Relaxed surfaces of BiCo2O6 (P-31m)

Miller indices refer to the conventional cell with roughly a = 4.9 Å, c = 4.6 Å. A slab's termination, or an adsorbate's site, needn't be the most stable one. Unless it was free, the lattice is the bulk crystal's, which may come from another functional.

A (11-22) slab (6 Bi, 12 Co and 36 O atoms, net moment 18.2 μB), relaxed in r2SCAN:
54
Lattice="6.7034 0 0 0 8.4234 0 0 0 23.4668" pbc="T T F"
O 6.057 0 6.985
O 5.562 2.461 7.47
O 5.562 5.962 7.47
Bi 3.742 0 7.636
Co 0.337 1.42 7.622
O 1.509 2.658 7.561
O 1.509 5.765 7.561
Co 0.337 7.004 7.622
O 1.537 0 7.77
O 4.021 4.212 8.732
O 3.78 1.537 9.095
Bi 1.847 4.212 9.126
O 3.78 6.886 9.095
Co 5.17 2.8 9.163
Co 5.17 5.623 9.163
O 6.504 1.512 9.445
O 6.504 6.912 9.445
O 6.299 4.212 9.457
O 2.208 0 10.612
O 1.994 2.627 10.77
O 1.994 5.796 10.77
Co 3.35 1.407 10.92
Co 3.35 7.017 10.92
Bi 6.682 0 10.979
O 4.69 2.679 10.973
O 4.69 5.744 10.973
O 4.517 0 11.261
O 0.422 4.212 12.206
O 0.249 1.533 12.494
Co 1.589 2.805 12.547
Bi 4.961 4.212 12.488
Co 1.589 5.619 12.547
O 0.249 6.891 12.494
O 2.945 1.584 12.697
O 2.945 6.839 12.697
O 2.731 4.212 12.855
O 5.344 0 14.01
O 5.138 2.7 14.022
O 5.138 5.723 14.022
Bi 3.092 0 14.341
Co 6.473 1.412 14.304
Co 6.473 7.012 14.304
O 1.16 2.675 14.372
O 1.16 5.749 14.372
O 0.919 0 14.735
O 3.402 4.212 15.696
Co 4.602 2.792 15.844
Bi 1.198 4.212 15.831
Co 4.602 5.632 15.844
O 3.43 1.553 15.906
O 3.43 6.87 15.906
O 6.081 1.751 15.997
O 6.081 6.673 15.997
O 5.586 4.212 16.482

A (11-22) slab with H added as an adsorbate (6 Bi, 12 Co, 1 H and 36 O atoms, net moment 17.3 μB), relaxed in r2SCAN with the first 27 atoms held:
55
Lattice="6.7034 0 0 0 8.4234 0 0 0 23.4668" pbc="T T F"
O 6.057 0 5.735
O 5.562 2.461 6.22
O 5.562 5.962 6.22
O 1.509 2.658 6.311
O 1.509 5.765 6.311
Bi 3.742 0 6.386
Co 0.337 1.42 6.372
Co 0.337 7.004 6.372
O 1.537 0 6.52
O 4.021 4.212 7.482
O 3.78 1.537 7.845
O 3.78 6.886 7.845
Co 5.17 2.8 7.913
Bi 1.847 4.212 7.876
Co 5.17 5.623 7.913
O 6.504 1.512 8.195
O 6.299 4.212 8.207
O 6.504 6.912 8.195
O 2.208 0 9.362
O 1.994 2.627 9.52
O 1.994 5.796 9.52
Bi 6.682 0 9.729
Co 3.35 1.407 9.67
O 4.69 2.679 9.723
O 4.69 5.744 9.723
Co 3.35 7.017 9.67
O 4.517 0 10.011
O 0.425 4.203 10.959
O 0.245 1.533 11.235
O 0.241 6.865 11.245
Co 1.588 2.798 11.295
Bi 4.962 4.217 11.259
Co 1.597 5.601 11.297
O 2.947 1.583 11.449
O 2.955 6.834 11.449
O 2.73 4.206 11.606
O 5.351 0.012 12.755
O 5.147 2.702 12.798
O 5.179 5.717 12.836
Co 6.469 1.402 13.049
Co 6.511 7 13.004
Bi 3.108 0.008 13.066
O 1.172 2.648 13.115
O 1.17 5.736 13.134
O 0.921 8.404 13.449
O 3.381 4.18 14.49
Co 4.622 2.768 14.62
Bi 1.194 4.176 14.57
Co 4.55 5.606 14.633
O 3.463 1.522 14.689
O 3.407 6.841 14.683
O 6.105 1.728 14.767
O 6.091 6.766 14.853
O 5.575 4.229 15.246
H 5.903 7.635 15.239

A (11-22) slab with O2H added as an adsorbate (6 Bi, 12 Co, 1 H and 38 O atoms, net moment 17.5 μB), relaxed in r2SCAN with the first 27 atoms held:
57
Lattice="6.7034 0 0 0 8.4234 0 0 0 23.4668" pbc="T T F"
O 6.057 0 5.735
O 5.562 2.461 6.22
O 5.562 5.962 6.22
O 1.509 2.658 6.311
O 1.509 5.765 6.311
Bi 3.742 0 6.386
Co 0.337 1.42 6.372
Co 0.337 7.004 6.372
O 1.537 0 6.52
O 4.021 4.212 7.482
O 3.78 1.537 7.845
O 3.78 6.886 7.845
Co 5.17 2.8 7.913
Bi 1.847 4.212 7.876
Co 5.17 5.623 7.913
O 6.504 1.512 8.195
O 6.299 4.212 8.207
O 6.504 6.912 8.195
O 2.208 0 9.362
O 1.994 2.627 9.52
O 1.994 5.796 9.52
Bi 6.682 0 9.729
Co 3.35 1.407 9.67
O 4.69 2.679 9.723
O 4.69 5.744 9.723
Co 3.35 7.017 9.67
O 4.517 0 10.011
O 0.429 4.216 10.952
O 0.27 1.533 11.236
Bi 4.958 4.188 11.234
Co 1.6 2.812 11.29
Co 1.59 5.616 11.306
O 0.226 6.867 11.259
O 2.971 1.605 11.447
O 2.949 6.855 11.457
O 2.73 4.22 11.61
O 5.376 0.039 12.776
O 5.177 2.7 12.785
O 5.154 5.787 12.884
Co 6.503 1.419 13.05
Co 6.526 7.028 13.035
Bi 3.135 0.03 13.056
O 1.195 2.667 13.11
O 1.152 5.732 13.146
O 0.963 0 13.45
O 3.454 4.234 14.437
Co 4.593 5.63 14.55
Co 4.674 2.796 14.604
Bi 1.246 4.173 14.58
O 3.387 6.853 14.565
O 3.488 1.569 14.674
O 6.143 1.74 14.773
O 6.06 6.829 14.879
O 5.667 4.269 15.14
H 5.794 7.706 15.197
O 4.113 5.812 17.258
O 4.461 6.847 17.77

A (11-22) slab with O2H added as an adsorbate (6 Bi, 12 Co, 1 H and 38 O atoms, net moment 17.2 μB), relaxed in r2SCAN with the first 27 atoms held:
57
Lattice="6.7034 0 0 0 8.4234 0 0 0 23.4668" pbc="T T F"
O 6.057 0 5.735
O 5.562 2.461 6.22
O 5.562 5.962 6.22
O 1.509 2.658 6.311
O 1.509 5.765 6.311
Bi 3.742 0 6.386
Co 0.337 1.42 6.372
Co 0.337 7.004 6.372
O 1.537 0 6.52
O 4.021 4.212 7.482
O 3.78 1.537 7.845
O 3.78 6.886 7.845
Co 5.17 2.8 7.913
Bi 1.847 4.212 7.876
Co 5.17 5.623 7.913
O 6.504 1.512 8.195
O 6.299 4.212 8.207
O 6.504 6.912 8.195
O 2.208 0 9.362
O 1.994 2.627 9.52
O 1.994 5.796 9.52
Bi 6.682 0 9.729
Co 3.35 1.407 9.67
O 4.69 2.679 9.723
O 4.69 5.744 9.723
Co 3.35 7.017 9.67
O 4.517 0 10.011
O 0.425 4.221 10.952
O 0.242 6.888 11.224
O 0.227 1.574 11.254
Co 1.588 2.824 11.307
Bi 4.961 4.195 11.261
Co 1.589 5.622 11.287
O 2.959 6.832 11.444
O 2.944 1.581 11.454
O 2.729 4.216 11.609
O 5.36 8.403 12.75
O 5.16 5.709 12.791
O 5.152 2.668 12.856
Co 6.515 1.422 13.022
Co 6.486 7.015 13.046
Bi 3.146 8.398 13.031
O 1.193 5.796 13.088
O 1.134 2.726 13.157
O 0.946 0.018 13.411
O 3.355 4.232 14.531
Co 4.5 2.795 14.642
Bi 1.174 4.316 14.598
Co 4.626 5.632 14.612
O 3.315 1.557 14.655
O 6.142 6.627 14.748
O 3.479 6.89 14.662
O 5.97 1.489 14.856
O 5.563 4.145 15.215
H 1.849 1.049 15.649
O 0.258 2.015 15.799
O 1.061 0.97 16.24

A (11-22) slab with O2H added as an adsorbate (6 Bi, 12 Co, 1 H and 38 O atoms, net moment 17.4 μB), relaxed in r2SCAN with the first 27 atoms held:
57
Lattice="6.7034 0 0 0 8.4234 0 0 0 23.4668" pbc="T T F"
O 6.057 0 5.735
O 5.562 2.461 6.22
O 5.562 5.962 6.22
O 1.509 2.658 6.311
O 1.509 5.765 6.311
Bi 3.742 0 6.386
Co 0.337 1.42 6.372
Co 0.337 7.004 6.372
O 1.537 0 6.52
O 4.021 4.212 7.482
O 3.78 1.537 7.845
O 3.78 6.886 7.845
Co 5.17 2.8 7.913
Bi 1.847 4.212 7.876
Co 5.17 5.623 7.913
O 6.504 1.512 8.195
O 6.299 4.212 8.207
O 6.504 6.912 8.195
O 2.208 0 9.362
O 1.994 2.627 9.52
O 1.994 5.796 9.52
Bi 6.682 0 9.729
Co 3.35 1.407 9.67
O 4.69 2.679 9.723
O 4.69 5.744 9.723
Co 3.35 7.017 9.67
O 4.517 0 10.011
O 0.423 4.222 10.967
O 0.26 6.915 11.245
O 0.219 1.565 11.259
Co 1.576 2.811 11.304
Bi 4.929 4.22 11.276
Co 1.574 5.615 11.296
O 2.926 1.569 11.449
O 2.971 6.793 11.44
O 2.726 4.207 11.666
O 5.362 0.002 12.767
O 5.103 2.673 12.844
O 5.195 5.72 12.835
Co 6.475 1.461 13.043
Bi 3.107 8.298 12.997
O 1.126 2.735 13.141
O 1.211 5.819 13.104
Co 6.501 7.057 13.067
O 0.94 0.06 13.492
Bi 1.316 4.287 14.596
O 3.376 1.577 14.662
O 3.59 4.185 14.697
Co 4.74 5.678 14.684
O 3.497 6.847 14.699
O 6.055 1.702 14.849
Co 4.789 2.865 14.762
O 6.159 6.784 14.777
O 5.832 4.309 15.285
H 0.985 1.387 15.68
O 2.891 1.214 15.92
O 1.669 1.925 16.146
